Relaxed structures from a DFT study of an O vacancy near the interface of amorphous HfO2 on amorphous InGa3Zn2O8

They can include metastable forms and reference structures, such as a clean host or a free molecule. Learned potentials proposed many of the starting structures, and made any amorphous part.

A periodic cell (Ga30Hf40In10O159Zn20, charge +2), relaxed in HSE06:
259
Lattice="11 0 0 0 11 0 0 0 25.96" pbc="T T T"
O 6.329 8.374 0.009
Ga 0.867 4.862 0.198
O 0.633 1.343 0.36
Ga 1.827 9.351 0.554
O 4.514 5.757 0.722
O 4.298 10.989 0.668
O 0.615 7.995 0.774
O 10.273 5.845 0.94
O 3.472 8.468 0.917
Zn 4.76 1.897 1.001
In 9.739 2.441 1.089
O 7.701 9.964 1.333
Zn 7.28 0.856 1.72
O 1.837 5.51 1.688
O 7.209 5.879 1.707
Zn 7.107 7.977 1.801
In 9.775 9.842 1.847
O 1.013 10.36 1.917
Ga 1.395 1.298 2.114
O 6.224 2.62 2.141
Zn 5.734 4.587 2.079
Ga 4.513 9.775 2.101
O 3.149 2.023 2.185
Ga 0.508 6.776 2.267
O 9.085 7.805 2.343
O 0.596 3.031 2.382
O 9.346 0.874 2.478
O 8.902 3.72 2.541
Ga 8.911 5.597 2.539
In 3.462 6.781 2.453
Zn 2.634 3.847 2.688
O 5.241 8.076 2.856
O 5.77 0.05 3.006
O 1.695 7.862 3.167
O 4.251 4.914 3.353
O 10.601 5.778 3.547
O 3.326 10.156 3.454
Zn 7.566 2.862 3.61
Zn 4.021 0.993 3.701
Ga 1.484 9.678 3.711
Ga 0.193 4.063 3.89
O 10.316 9.661 3.996
O 1.173 0.752 4.065
O 8.192 6.06 4.3
In 10.097 0.801 4.505
In 9.093 7.952 4.486
Ga 6.765 10.642 4.471
O 1.926 4.283 4.566
Ga 5.506 7.854 4.69
O 7.133 8.877 4.671
O 3.499 6.91 4.845
O 8.043 0.956 4.943
O 10.28 2.937 5.022
O 6.633 3.556 5.09
Ga 3.5 5.065 5.129
O 3.685 1.89 5.312
Ga 7.243 5.179 5.564
O 1.647 9.394 5.585
O 5.903 6.413 5.717
O 5.912 0.226 5.994
In 1.9 1.175 6.034
Ga 2.81 8.101 6.029
Zn 5.099 2.857 6.113
O 4.618 8.694 6.311
O 9.784 7.902 6.439
O 10.817 0.333 6.616
Zn 0.039 9.344 6.696
Ga 7.48 1.118 6.759
Ga 10.473 3.379 6.785
O 4.118 4.5 6.797
O 10.552 5.155 7.124
Ga 4.779 10.363 7.104
O 1.079 2.63 7.323
O 7.949 5.168 7.297
Zn 5.707 7.247 7.405
O 3.087 0.007 7.454
O 6.324 2.318 7.571
O 9.098 2.322 7.552
Ga 9.116 6.613 7.571
O 2.132 7.495 7.636
O 8.312 10.786 7.821
Zn 0.989 5.969 7.921
Ga 9.897 0.691 8.245
O 7.439 7.647 8.187
O 5.774 10.329 8.639
In 7.728 3.566 8.723
Ga 4.309 4.646 8.671
O 0.504 9.742 8.678
Ga 7.486 9.391 8.841
O 4.612 6.652 8.91
Zn 1.908 2.604 8.971
Ga 2.256 10.344 8.957
Zn 5.441 1.452 9.105
O 10.25 6.837 9.128
O 3.839 2.92 9.256
O 2.413 5.45 9.311
Ga 2.906 7.41 9.362
O 6.045 4.577 9.6
O 3.454 9.17 9.749
Ga 10.757 8.589 9.926
O 1.927 0.801 9.983
O 7.168 1.955 10.042
O 9.003 9.229 10.039
O 9.906 1.058 10.104
O 9.18 4.001 10.219
In 6.329 6.579 10.249
Ga 9.552 5.76 10.53
O 6.5 8.797 10.517
O 1.367 7.635 10.587
Ga 4.956 9.885 10.737
O 4.827 0.718 10.771
O 1.447 3.215 10.805
Ga 1.675 5.05 10.945
Ga 8.288 0.986 11.117
O 8.196 6.759 11.102
Zn 0.496 0.356 11.173
In 3.296 2.006 11.291
Zn 6.278 2.951 11.528
O 10.974 5.297 11.604
Ga 8.087 8.708 11.63
In 10.405 3.099 11.834
O 0.057 9.531 11.767
O 5.25 6.521 12.009
O 4.579 3.465 12.226
O 8.173 10.572 12.283
O 2.427 5.781 12.435
Ga 1.1 8.102 12.405
O 4.887 9.538 12.534
O 7.601 2.019 12.599
Ga 4.185 5.209 12.606
O 2.66 0.793 12.836
O 10.818 1.278 12.787
Zn 5.84 7.984 13.238
O 7.772 8.145 13.339
Zn 10.03 10.412 13.347
O 10.783 7.271 13.371
O 1.164 3.456 13.534
O 9.589 4.113 13.524
Zn 3.487 10.169 13.598
O 2.373 8.43 13.684
Hf 0.255 5.299 13.762
Hf 7.266 0.745 14.197
Hf 1.544 1.658 14.233
O 4.158 5.305 14.457
Zn 9.057 7.436 14.563
O 6.799 4.472 14.819
O 5.566 1.8 14.905
Hf 3.211 7.074 14.884
O 0.335 10.641 14.891
O 8.741 10.587 14.913
O 5.033 7.877 15.011
O 1.59 5.829 15.232
O 8.448 2.053 15.3
Hf 5.009 3.696 15.296
Hf 8.597 4.078 15.345
O 6.011 10.437 15.302
O 9.941 5.75 15.397
O 2.939 10.723 15.43
O 3.054 2.652 15.525
O 0.598 1.807 16.018
Hf 9.864 0.791 16.121
O 7.981 7.73 16.232
Hf 4.595 0.545 16.353
Hf 1.287 9.565 16.377
Hf 6.227 8.754 16.467
O 2.646 7.929 16.6
O 10.862 7.979 16.677
Hf 0.444 5.984 16.91
O 10.925 3.968 16.973
Hf 1.812 2.942 17.239
O 5.311 4.057 17.182
O 8.269 4.43 17.343
O 10.338 10.339 17.503
O 4.796 9.81 17.605
O 5.98 1.215 17.712
O 5.44 7.242 17.663
Hf 9.122 8.477 17.817
O 9.424 1.763 17.895
O 2.068 4.902 17.906
O 7.497 9.722 17.939
O 3.474 1.822 17.955
Hf 6.767 5.674 18.017
O 2.139 10.191 17.982
Hf 3.604 8.18 18.484
O 1 1.789 18.726
Hf 9.94 3.643 18.761
O 10.652 5.821 18.797
O 8.144 6.918 18.791
Hf 5.256 2.818 18.894
O 1.648 7.663 19.092
Hf 10.175 0.475 19.288
Hf 6.56 0.069 19.353
Hf 2.699 0.527 19.46
O 6.015 4.774 19.543
O 3.764 6.448 19.638
O 10.082 8.447 19.598
Hf 1.726 5.718 19.848
O 6.956 2.146 19.869
O 8.68 4.541 20.012
O 4.688 0.977 20.054
O 3.463 9.503 20.078
O 0.607 3.997 20.212
O 8.463 10.844 20.176
O 0.818 10.777 20.265
Hf 9.431 6.447 20.44
O 9.844 2.144 20.45
O 4.147 3.444 20.47
Hf 0.856 8.78 20.636
O 6.226 9.803 20.976
O 2.359 1.677 21.191
Hf 4.654 5.337 21.213
O 0.351 6.778 21.28
Hf 7.647 3.341 21.372
O 8.132 7.676 21.396
Hf 0.554 2.428 21.496
O 2.581 5.573 21.696
Hf 4.423 9.081 21.89
Hf 8.162 9.628 21.872
O 6.56 4.912 22.023
O 5.299 7.2 21.992
O 10.299 9.487 21.995
Hf 4.215 2.052 22.077
O 2.322 8.418 22.103
O 9.046 5.492 22.322
O 6.23 2.199 22.53
O 4.23 10.993 22.544
O 4.196 4.014 22.929
Hf 7.216 6.657 22.931
O 8.687 2.811 23.011
O 0.458 3.535 23.119
Hf 1.649 6.755 23.08
O 0.421 0.982 23.221
O 7.226 8.701 23.516
O 8.709 10.751 23.54
Hf 10.715 10.193 23.804
Hf 9.624 4.42 23.929
O 0.353 8.215 23.96
O 4.294 8.944 24.027
O 3.171 1.73 24.051
Hf 7.101 2.209 24.442
O 3.136 6.382 24.379
O 0.326 5.801 24.505
O 5.82 5.988 24.48
O 8.58 6.457 24.614
Hf 3.924 10.876 24.578
O 6.08 0.313 24.693
Hf 1.256 2.215 24.65
Hf 4.14 4.505 24.828
O 1.914 10.292 24.953
O 8.029 3.913 25.132
Hf 7.511 9.972 25.169
O 5.409 3.014 25.416
Hf 10.224 7.372 25.393
Hf 4.659 7.478 25.367
O 10.679 3.506 25.532
O 2.326 3.85 25.477
O 9.633 9.405 25.545
Zn 7.236 5.518 25.805
O 8.212 1.268 25.902

A periodic cell (Ga30Hf40In10O159Zn20, charge +1, net moment 1 μB), relaxed in HSE06:
259
Lattice="11 0 0 0 11 0 0 0 25.96" pbc="T T T"
O 6.323 8.378 0.011
Ga 0.859 4.845 0.206
O 0.633 1.327 0.378
Ga 1.822 9.34 0.569
O 4.508 5.755 0.716
O 4.309 10.988 0.658
O 0.629 7.966 0.756
O 10.267 5.83 0.944
O 3.476 8.472 0.913
Zn 4.764 1.894 1.012
In 9.727 2.444 1.108
O 7.702 9.969 1.33
Zn 7.279 0.86 1.733
O 1.837 5.499 1.681
O 7.201 5.879 1.723
Zn 7.104 7.981 1.811
In 9.771 9.851 1.867
O 0.999 10.343 1.927
Ga 1.391 1.293 2.136
Ga 4.516 9.784 2.105
O 3.145 2.026 2.18
O 6.23 2.613 2.152
Zn 5.76 4.576 2.162
Ga 0.513 6.769 2.264
O 9.088 7.814 2.338
O 0.581 3.027 2.381
O 9.334 0.881 2.492
In 3.467 6.783 2.457
O 8.882 3.722 2.551
Ga 8.907 5.599 2.561
Zn 2.645 3.848 2.693
O 5.236 8.089 2.858
O 5.771 0.059 3.017
O 1.704 7.863 3.146
O 4.242 4.938 3.358
O 3.318 10.181 3.441
O 10.606 5.779 3.543
Zn 4.036 1.01 3.711
Zn 7.581 2.844 3.665
Ga 1.491 9.669 3.731
Ga 0.197 4.068 3.89
O 10.299 9.68 4.008
O 1.172 0.761 4.062
O 8.205 6.083 4.304
In 10.099 0.821 4.541
O 1.929 4.286 4.546
In 9.073 7.981 4.498
Ga 6.767 10.685 4.5
Ga 5.479 7.894 4.704
O 7.125 8.915 4.658
O 3.499 6.93 4.865
O 8.037 1.023 4.954
O 10.274 2.979 5.04
O 6.57 3.652 5.032
Ga 3.48 5.087 5.148
O 3.7 1.947 5.291
Ga 7.256 5.218 5.589
O 1.628 9.347 5.588
O 5.946 6.482 5.74
O 5.933 0.256 6.024
In 1.915 1.235 6.024
Zn 5.09 2.925 6.148
Ga 2.794 8.076 6.101
O 4.601 8.739 6.3
O 9.772 7.932 6.444
O 10.841 0.382 6.602
Zn 0.021 9.384 6.701
Ga 7.507 1.151 6.815
Ga 10.491 3.426 6.808
O 4.087 4.563 6.814
Ga 4.781 10.4 7.124
O 10.657 5.186 7.221
O 1.109 2.678 7.304
O 8.044 5.173 7.279
O 3.076 0.034 7.404
Zn 5.725 7.336 7.408
O 6.354 2.395 7.531
O 9.148 2.359 7.584
Ga 9.23 6.589 7.571
O 2.12 7.478 7.699
O 8.391 10.778 7.785
Zn 1.035 5.923 8.23
Ga 9.938 0.731 8.293
O 7.463 7.673 8.26
O 5.809 10.337 8.629
Ga 4.321 4.729 8.716
O 0.468 9.859 8.672
In 7.739 3.59 8.797
O 4.637 6.752 8.888
Ga 7.538 9.454 8.863
Ga 2.252 10.39 8.919
Zn 1.927 2.683 8.955
O 3.886 2.927 9.142
Zn 5.546 1.565 9.165
O 10.304 6.909 9.155
Ga 2.94 7.453 9.418
O 6.082 4.709 9.481
O 2.511 5.52 9.565
O 3.498 9.236 9.632
O 7.371 1.769 9.784
O 1.999 0.831 9.982
Ga 10.812 8.691 9.973
In 6.457 6.684 10.126
O 9.053 9.297 10.095
O 10.002 1.138 10.165
O 9.146 4.111 10.32
O 6.559 8.899 10.546
Ga 9.673 5.854 10.588
O 1.411 7.845 10.591
Ga 4.964 9.928 10.644
O 1.407 3.236 10.74
O 4.918 0.747 10.784
Ga 8.284 1.08 11.122
Zn 0.576 0.422 11.198
In 3.409 2.061 11.164
O 8.271 6.815 11.171
Ga 2.065 4.934 11.356
O 0.126 5.359 11.596
In 10.517 3.163 11.718
Ga 8.114 8.778 11.67
O 3.711 4.04 11.785
O 5.296 6.639 11.875
O 0.147 9.617 11.853
O 8.197 10.671 12.323
O 4.639 9.444 12.397
Ga 5.078 4.982 12.492
Ga 1.167 8.082 12.472
O 7.707 2.093 12.623
O 2.792 1.002 12.847
O 10.935 1.382 12.842
O 2.159 6.328 12.775
Zn 7.56 3.972 12.942
Zn 5.766 8.081 13.166
O 1.189 3.701 13.373
O 10.644 7.417 13.379
O 7.679 8.24 13.361
Zn 10.138 10.461 13.354
O 9.492 4.223 13.455
Zn 3.434 10.27 13.53
Hf 0.202 5.487 13.729
O 2.191 8.607 14.014
Hf 1.625 1.958 14.106
Hf 7.368 0.75 14.173
O 4.379 5.198 14.253
Hf 3.183 6.865 14.626
Zn 9.027 7.567 14.552
O 5.622 1.812 14.901
O 7.015 4.341 14.876
O 4.968 7.807 14.937
O 8.789 10.574 14.903
O 0.305 10.528 14.999
O 6.083 10.396 15.244
O 8.592 2.041 15.283
O 1.596 5.705 15.252
Hf 5.069 3.678 15.352
O 9.979 5.8 15.438
O 3.026 10.809 15.376
O 3.073 2.866 15.464
Hf 8.873 4.04 15.62
O 0.632 1.881 15.854
Hf 9.958 0.725 16.114
Hf 1.536 9.396 16.08
O 7.995 7.716 16.215
Hf 4.691 0.461 16.32
Hf 6.198 8.656 16.377
O 2.695 7.659 16.532
O 10.908 8.005 16.695
O 10.866 3.985 16.938
Hf 0.531 6.06 16.942
Hf 1.819 2.931 17.178
O 5.351 4.061 17.23
O 8.236 4.413 17.444
O 4.762 9.721 17.495
O 5.447 7.174 17.638
O 10.048 10.336 17.585
O 6.013 1.166 17.709
O 3.49 1.781 17.847
Hf 9.104 8.469 17.814
O 2.139 10.061 17.834
O 9.502 1.822 17.884
O 2.065 4.826 17.932
O 7.378 9.595 17.969
Hf 6.74 5.643 18.11
Hf 3.587 8.075 18.399
O 1.028 1.73 18.628
Hf 10.025 3.634 18.84
O 10.674 5.747 18.819
O 8.142 6.874 18.813
Hf 5.244 2.746 18.903
O 1.642 7.553 19.038
Hf 2.667 0.441 19.331
Hf 10.146 0.467 19.271
Hf 6.55 10.987 19.343
O 6.05 4.679 19.631
O 3.78 6.37 19.627
O 10.091 8.363 19.594
O 6.933 2.08 19.878
Hf 1.75 5.646 19.868
O 4.648 0.906 19.984
O 3.424 9.421 20.012
O 8.725 4.496 20.076
O 0.66 3.917 20.236
O 0.815 10.707 20.16
O 8.446 10.8 20.161
O 9.871 2.108 20.477
O 4.124 3.394 20.468
Hf 9.439 6.434 20.452
Hf 0.875 8.727 20.573
O 6.21 9.767 20.986
O 2.344 1.584 21.13
Hf 4.655 5.292 21.253
O 0.373 6.734 21.272
Hf 7.592 3.311 21.357
O 8.118 7.66 21.392
Hf 0.566 2.35 21.537
O 2.593 5.547 21.719
Hf 4.392 9.042 21.858
Hf 8.163 9.603 21.871
O 5.289 7.171 21.982
O 10.313 9.471 21.965
Hf 4.173 1.998 22.061
O 6.564 4.888 22.078
O 2.307 8.394 22.086
O 9.067 5.535 22.362
O 6.191 2.161 22.52
O 4.209 10.951 22.523
O 4.183 3.972 22.937
O 8.655 2.81 22.992
Hf 7.229 6.648 22.952
O 0.454 3.497 23.133
Hf 1.637 6.736 23.085
O 0.432 0.949 23.228
O 7.244 8.683 23.525
O 8.723 10.729 23.529
Hf 10.718 10.153 23.79
Hf 9.613 4.398 23.931
O 0.335 8.183 23.949
O 3.153 1.69 24.027
O 4.289 8.915 24.006
Hf 7.079 2.194 24.434
O 3.129 6.368 24.378
O 0.317 5.777 24.509
O 5.814 5.978 24.485
O 8.561 6.441 24.649
Hf 3.925 10.842 24.568
O 6.076 0.29 24.667
Hf 1.255 2.192 24.673
Hf 4.136 4.498 24.836
O 1.913 10.266 24.955
O 8.019 3.894 25.133
Hf 7.518 9.969 25.175
O 5.397 2.996 25.41
Hf 10.213 7.353 25.405
Hf 4.658 7.467 25.374
O 10.67 3.486 25.539
O 2.323 3.826 25.478
O 9.638 9.39 25.541
Zn 7.218 5.488 25.828
O 8.197 1.254 25.89

A periodic cell (Ga30Hf40In10O159Zn20), relaxed in HSE06:
259
Lattice="11 0 0 0 11 0 0 0 25.96" pbc="T T T"
O 6.303 8.397 0.009
Ga 0.873 4.851 0.178
O 0.641 1.333 0.383
Ga 1.816 9.354 0.567
O 4.513 5.756 0.734
O 4.3 10.993 0.659
O 0.559 8.036 0.808
O 10.279 5.841 0.934
O 3.46 8.471 0.912
Zn 4.766 1.895 1.001
In 9.745 2.446 1.102
O 7.718 9.97 1.31
Zn 7.293 0.859 1.71
O 1.833 5.506 1.665
O 7.189 5.869 1.71
Zn 7.088 7.977 1.792
In 9.783 9.825 1.844
O 1.024 10.361 1.943
Ga 1.397 1.292 2.14
O 6.224 2.627 2.143
Zn 5.714 4.588 2.099
Ga 4.505 9.785 2.098
O 3.148 2.029 2.183
Ga 0.513 6.769 2.261
O 9.044 7.796 2.346
O 0.579 3.022 2.39
O 9.343 0.872 2.479
Ga 8.897 5.619 2.542
In 3.465 6.779 2.454
O 8.898 3.733 2.55
Zn 2.62 3.848 2.691
O 5.22 8.089 2.865
O 5.772 0.062 2.986
O 1.714 7.857 3.14
O 4.222 4.927 3.363
O 10.595 5.79 3.541
O 3.33 10.181 3.459
Zn 7.555 2.879 3.633
Zn 4.037 1.017 3.715
Ga 1.503 9.663 3.733
Ga 0.156 4.065 3.886
O 10.289 9.66 3.985
O 1.169 0.765 4.076
O 8.185 6.071 4.294
In 10.085 0.807 4.515
O 1.891 4.273 4.548
In 9.046 7.975 4.496
Ga 6.744 10.669 4.475
Ga 5.441 7.896 4.717
O 7.094 8.903 4.672
O 8.021 0.986 4.945
O 3.464 6.916 4.881
O 10.24 2.976 5.045
O 6.589 3.603 5.079
Ga 3.442 5.072 5.145
O 3.686 1.971 5.286
Ga 7.223 5.216 5.562
O 1.607 9.317 5.581
O 5.905 6.464 5.725
O 5.872 0.252 5.979
In 1.896 1.281 6.024
Ga 2.752 8.04 6.129
Zn 5.067 2.932 6.174
O 4.561 8.72 6.32
O 9.734 7.925 6.446
O 10.8 0.355 6.56
Zn 0.011 9.35 6.686
Ga 7.454 1.123 6.773
Ga 10.433 3.425 6.815
O 4.048 4.555 6.809
Ga 4.726 10.4 7.105
O 1.039 2.662 7.324
O 7.986 5.191 7.257
O 10.562 5.172 7.286
O 3.015 0.034 7.387
Zn 5.661 7.263 7.42
O 6.327 2.343 7.567
O 9.092 2.347 7.601
Ga 9.132 6.633 7.61
O 2.016 7.471 7.709
O 8.312 10.793 7.802
Ga 9.925 0.665 8.229
O 7.412 7.674 8.214
Zn 0.918 5.923 8.31
O 5.774 10.407 8.594
In 7.687 3.638 8.714
Ga 4.194 4.729 8.728
O 0.374 9.883 8.668
Ga 7.442 9.435 8.843
O 4.519 6.737 8.878
Ga 2.179 10.404 8.909
Zn 1.76 2.732 9.031
O 3.763 2.93 9.13
Zn 5.47 1.567 9.165
O 10.19 6.928 9.206
O 5.998 4.728 9.389
Ga 2.834 7.441 9.438
O 2.382 5.505 9.605
O 3.424 9.231 9.581
O 1.93 0.843 9.977
Ga 10.707 8.735 10.007
O 9.887 1.058 10.075
O 7.125 2.127 10.125
O 8.936 9.36 10.12
In 6.311 6.658 10.181
O 8.847 4.184 10.478
O 6.408 8.854 10.471
O 1.318 7.881 10.588
O 4.814 0.722 10.744
Ga 9.535 5.894 10.674
Ga 4.85 9.907 10.658
O 1.131 3.219 10.778
Ga 8.262 1.014 11.01
Zn 0.49 0.535 11.184
In 3.346 2.071 11.155
O 8.14 6.907 11.159
Ga 1.903 4.867 11.443
Zn 7.063 3.525 11.74
O 10.966 5.385 11.682
Ga 7.928 8.849 11.662
O 3.569 4.038 11.767
O 0.1 9.662 11.84
O 5.135 6.565 11.884
In 10.268 3.19 11.998
O 7.696 10.734 12.191
Ga 5.125 4.814 12.429
O 4.498 9.369 12.368
O 8.276 2.163 12.534
Ga 1.134 8.088 12.478
O 2.071 6.365 12.783
O 2.856 1.05 12.897
O 0.038 1.374 12.909
Zn 5.666 8 13.122
O 1.23 3.813 13.342
O 10.594 7.482 13.423
O 7.564 8.296 13.353
Zn 10.371 10.459 13.443
Zn 3.413 10.274 13.561
O 9.597 4.26 13.729
Hf 0.173 5.558 13.837
O 2.157 8.613 14.029
Hf 7.432 0.838 14.071
Hf 1.72 2.102 14.1
O 4.388 5.199 14.216
Zn 8.966 7.644 14.482
Hf 3.189 6.849 14.589
O 8.88 10.684 14.708
O 5.724 1.935 14.843
O 4.937 7.857 14.925
O 0.338 10.498 15.12
O 6.181 10.485 15.226
O 8.569 2.11 15.317
O 1.633 5.707 15.288
Hf 5.158 3.783 15.367
O 3.102 10.781 15.415
O 3.143 2.89 15.485
O 6.979 4.786 15.593
O 10.017 5.881 15.602
Hf 8.866 4.126 15.672
O 0.686 1.908 15.811
Hf 9.989 0.79 16.088
O 8.034 7.827 16.147
Hf 1.591 9.362 16.121
Hf 4.762 0.529 16.275
Hf 6.206 8.693 16.336
O 2.745 7.62 16.541
O 10.991 8.033 16.773
O 10.97 3.987 16.976
Hf 0.612 6.088 17.01
Hf 1.876 2.934 17.192
O 5.174 4.029 17.299
O 4.806 9.762 17.468
O 9.989 10.346 17.533
O 5.508 7.176 17.592
O 6.069 1.178 17.694
O 8.425 4.28 17.662
O 3.531 1.733 17.843
Hf 9.115 8.446 17.792
O 9.583 1.802 17.87
Hf 6.792 5.532 17.893
O 2.182 9.999 17.882
O 2.143 4.812 17.973
O 7.384 9.562 17.981
Hf 3.664 8.053 18.382
O 1.089 1.686 18.612
O 8.193 6.785 18.716
Hf 10.064 3.614 18.835
Hf 5.271 2.729 18.903
O 10.749 5.727 18.873
O 1.702 7.518 19.043
Hf 10.193 0.425 19.237
Hf 2.719 0.413 19.316
Hf 6.579 10.966 19.314
O 6.173 4.638 19.55
O 3.856 6.36 19.614
O 10.114 8.354 19.582
O 6.977 2.042 19.872
Hf 1.8 5.611 19.887
O 4.684 0.899 19.989
O 3.509 9.394 20.006
O 8.479 10.778 20.134
O 8.879 4.465 20.233
O 0.854 10.68 20.162
O 0.763 3.878 20.267
O 9.937 2.052 20.449
Hf 9.452 6.436 20.44
O 4.174 3.405 20.47
Hf 0.905 8.699 20.544
O 6.237 9.777 20.98
O 2.39 1.55 21.127
Hf 4.723 5.308 21.2
Hf 7.589 3.308 21.308
O 0.4 6.726 21.284
O 8.101 7.666 21.35
Hf 0.608 2.312 21.514
O 2.667 5.581 21.726
Hf 4.432 9.045 21.847
Hf 8.182 9.607 21.84
O 6.606 4.91 22.049
O 5.311 7.178 21.988
O 10.325 9.449 21.962
Hf 4.202 1.994 22.05
O 2.327 8.411 22.076
O 9.107 5.652 22.449
O 6.21 2.159 22.527
O 4.25 10.95 22.532
O 8.68 2.816 22.942
O 4.216 3.968 22.924
Hf 7.248 6.673 22.955
O 0.476 3.47 23.124
Hf 1.663 6.756 23.067
O 0.458 0.935 23.231
O 7.226 8.709 23.497
O 8.729 10.736 23.512
Hf 10.725 10.15 23.772
Hf 9.66 4.365 23.874
O 3.173 1.693 24.026
O 0.381 8.197 23.968
O 4.285 8.911 24.011
Hf 7.099 2.213 24.417
O 3.125 6.361 24.399
O 0.328 5.782 24.494
O 5.806 5.977 24.482
Hf 3.94 10.841 24.564
O 6.094 0.305 24.689
Hf 1.274 2.181 24.67
O 8.509 6.574 24.712
Hf 4.149 4.495 24.803
O 1.927 10.284 24.963
O 8.039 3.933 25.066
Hf 7.527 9.96 25.15
O 5.42 3.009 25.411
Hf 10.223 7.352 25.387
Hf 4.65 7.464 25.37
O 10.683 3.492 25.532
O 2.337 3.822 25.47
O 9.642 9.404 25.52
Zn 7.236 5.501 25.81
O 8.218 1.3 25.891
